Relaxed crystal structures

CsAuCl2 (P63/mmc), relaxed in HSEsol:
{"group": "P6_3/mmc", "cell": {"a": 5.544, "c": 14.303}, "sites": [["Cs", "2a", 0, 0, 0], ["Au", "2c", "1/3", "2/3", 0.25], ["Cl", "4f", "1/3", "2/3", 0.0926]]}

CsAuCl3 (I4/mmm), relaxed in HSEsol:
{"group": "I4/mmm", "cell": {"a": 7.415, "c": 10.896}, "sites": [["Cs", "4d", 0, 0.5, 0.25], ["Au", "2a", 0, 0, 0], ["Au", "2b", 0, 0, 0.5], ["Cl", "8h", 0.219, 0.219, 0], ["Cl", "4e", 0, 0, 0.2906]]}

Cs2AgAuCl6 (I4/mmm), relaxed in HSEsol:
{"group": "I4/mmm", "cell": {"a": 7.247, "c": 11.104}, "sites": [["Cs", "4d", 0, 0.5, 0.25], ["Au", "2a", 0, 0, 0], ["Ag", "2b", 0, 0, 0.5], ["Cl", "8h", 0.2239, 0.2239, 0], ["Cl", "4e", 0, 0, 0.2865]]}

CsAgCl3 (I4/mmm), relaxed in HSEsol:
{"group": "I4/mmm", "cell": {"a": 7.165, "c": 10.833}, "sites": [["Cs", "4d", 0, 0.5, 0.25], ["Ag", "2a", 0, 0, 0], ["Ag", "2b", 0, 0, 0.5], ["Cl", "8h", 0.2305, 0.2305, 0], ["Cl", "4e", 0, 0, 0.2791]]}

Cs2CuAuCl6 (I4/mmm), relaxed in HSEsol:
{"group": "I4/mmm", "cell": {"a": 7.214, "c": 10.737}, "sites": [["Cs", "4d", 0, 0.5, 0.25], ["Au", "2a", 0, 0, 0], ["Cu", "2b", 0, 0, 0.5], ["Cl", "8h", 0.2253, 0.2253, 0], ["Cl", "4e", 0, 0, 0.3012]]}

CsSnCl3 (Pm-3m), relaxed in HSEsol:
{"group": "Pm-3m", "cell": {"a": 5.519}, "sites": [["Cs", "1b", 0.5, 0.5, 0.5], ["Sn", "1a", 0, 0, 0], ["Cl", "3d", 0.5, 0, 0]]}

Cs2AgAuCl6 (P4/mmm), relaxed in HSEsol:
{"group": "P4/mmm", "cell": {"a": 7.297, "c": 10.772}, "sites": [["Cs", "4i", 0, 0.5, 0.2476], ["Ag", "1a", 0, 0, 0], ["Ag", "1c", 0.5, 0.5, 0], ["Au", "1b", 0, 0, 0.5], ["Au", "1d", 0.5, 0.5, 0.5], ["Cl", "4j", 0.2312, 0.2312, 0], ["Cl", "4k", 0.278, 0.278, 0.5], ["Cl", "2g", 0, 0, 0.2864], ["Cl", "2h", 0.5, 0.5, 0.2164]]}
